Relaxed structures from a DFT study of the aqueous cleavage of the Si-O bond of Si(OH)F2-OSiH3 (a cluster model of SiO2) by water (helped by acetic acid); 3 further explicit waters

They can include metastable forms and fragments. Learned potentials proposed many of the starting structures.

The reactants' complex (2 C, 2 F, 16 H, 8 O and 2 Si atoms, singlet), relaxed in B3LYP-D4 in a continuum of water:
30
pbc="F F F"
O -0.141 1.816 0.751
Si -0.986 1.548 -0.586
F -1.801 0.175 -0.501
F -2.117 2.674 -0.635
O -0.167 1.56 -1.952
Si 1.229 1.614 -2.845
O -1.608 2.073 3.127
C 0.22 -2.438 -2.59
C 0.563 -1.978 -1.203
O -0.147 -2.544 -0.254
O 1.419 -1.116 -0.987
O 1.893 0.289 1.242
O 0.158 -1.708 2.169
O -2.218 -0.605 2.938
H 0.69 1.277 0.965
H 1.271 0.434 -3.73
H 2.398 1.649 -1.942
H 1.181 2.852 -3.657
H -1.008 2.097 2.351
H -1.045 2.278 3.889
H -0.093 -3.49 -2.594
H 1.068 -2.277 -3.267
H -0.629 -1.828 -2.943
H -2.869 -0.669 2.222
H 0.802 -0.972 2.136
H -2.048 0.364 3.041
H -0.702 -1.298 2.446
H 0.034 -2.17 0.685
H 1.869 -0.281 0.429
H 2.782 0.673 1.295

The products' complex (2 C, 2 F, 16 H, 8 O and 2 Si atoms, singlet), relaxed in B3LYP-D4 in a continuum of water:
30
pbc="F F F"
O -0.145 0.883 -1.521
Si 0.418 -0.064 -2.689
F 2.015 0.039 -2.613
F 0.076 0.527 -4.139
O -0.69 -2.63 -0.356
Si -2.212 -3.176 0.028
O 0.529 -1.048 1.39
C 3.184 3.041 1.278
C 2.281 2.036 0.628
O 1.317 2.579 -0.097
O 2.416 0.82 0.744
O -1.925 0.035 1.987
O -0.08 -1.586 -2.683
O -2.484 0.817 -0.526
H -1.107 0.828 -1.157
H -2.278 -3.525 1.467
H -3.239 -2.149 -0.278
H -2.454 -4.373 -0.809
H 0.981 -1.528 2.101
H -0.207 -2.046 0.298
H 3.683 3.637 0.498
H 3.932 2.539 1.902
H 2.583 3.735 1.886
H 1.179 -0.38 1.063
H -1.85 0.776 2.608
H -1.006 -0.307 1.874
H 0.772 1.888 -0.577
H -0.305 -2.028 -1.81
H -2.341 0.535 0.419
H -3.044 0.127 -0.916

An intermediate (2 C, 2 F, 16 H, 8 O and 2 Si atoms, singlet), relaxed in B3LYP-D4 in a continuum of water:
30
pbc="F F F"
O -0.46 -1.56 -0.255
Si -0.318 -1.666 1.587
F -0.197 -1.831 3.269
F -0.649 -3.254 1.428
O 1.225 -1.129 1.418
Si 2.444 -0.603 2.396
O -2.76 -1.625 -1.445
C 3.035 1.534 -1.432
C 1.619 1.164 -1.102
O 1.071 0.151 -1.549
O 1.02 1.994 -0.281
O -1.48 1.623 0.131
O -1.618 -0.629 1.693
O -2.732 1.001 -2.283
H -1.378 -1.613 -0.688
H 2.965 -1.712 3.231
H 1.973 0.497 3.272
H 3.522 -0.105 1.513
H -3.494 -1.742 -0.821
H -2.848 -0.7 -1.779
H 3.651 1.366 -0.533
H 3.415 0.913 -2.252
H 3.104 2.601 -1.687
H 0.063 -0.841 -0.716
H 0.026 1.766 -0.125
H -1.932 1.43 -0.721
H -1.906 -0.433 2.597
H -1.61 0.818 0.685
H -3.569 1.453 -2.474
H -2.185 1.136 -3.074

An intermediate (2 C, 2 F, 16 H, 8 O and 2 Si atoms, singlet), relaxed in B3LYP-D4 in a continuum of water:
30
pbc="F F F"
O -0.966 -3.285 -1.559
Si -0.498 -1.809 -0.93
F -1.36 -0.973 -2.157
F 0.348 -2.644 0.301
O 0.933 -1.078 -1.444
Si 2.486 -1.262 -0.894
O -0.72 2.231 -0.564
C 1.473 0.879 3.63
C 0.632 0.721 2.4
O 0.708 1.501 1.445
O -0.163 -0.321 2.42
O -1.375 -1.011 0.266
O 0.531 1.362 -2.584
O -3.077 1.087 -0.459
H -1.521 -3.205 -2.348
H 2.623 -0.863 0.526
H 3.318 -0.359 -1.725
H 2.961 -2.654 -1.073
H -1.649 1.836 -0.549
H -0.235 1.901 -1.426
H 1.906 1.885 3.676
H 2.287 0.136 3.584
H 0.881 0.666 4.531
H -0.21 1.856 0.233
H -2.029 -0.354 -0.05
H -0.647 -0.505 1.537
H 0.646 0.416 -2.318
H -0.014 1.346 -3.387
H -3.579 1.06 -1.29
H -3.688 1.441 0.207

An intermediate (2 C, 2 F, 16 H, 8 O and 2 Si atoms, singlet), relaxed in B3LYP-D4 in a continuum of water:
30
pbc="F F F"
O -0.681 -1.546 -3.196
Si 0.284 -0.717 -2.139
F 1.133 0.093 -3.339
F 1.657 -1.395 -1.57
O -0.611 -1.704 -0.804
Si -1.979 -2.68 -0.93
O 0.363 -1.231 1.408
C 3.371 2.906 1.058
C 2.311 1.936 0.624
O 1.652 2.323 -0.452
O 2.081 0.881 1.212
O -1.866 -0.377 2.738
O -0.163 0.692 -1.396
O -2.258 0.811 0.246
H -0.565 -1.328 -4.132
H -2.322 -3.019 0.47
H -3.087 -1.934 -1.559
H -1.665 -3.909 -1.686
H -0.384 -0.932 1.981
H -0.197 -1.523 0.18
H 3.859 2.559 1.976
H 2.919 3.897 1.218
H 4.115 3.012 0.253
H 0.946 -0.441 1.293
H -2.501 -1.068 2.989
H -1.781 0.19 3.521
H 0.959 1.653 -0.758
H -0.914 0.678 -0.739
H -2.154 0.436 1.15
H -2.522 1.733 0.382
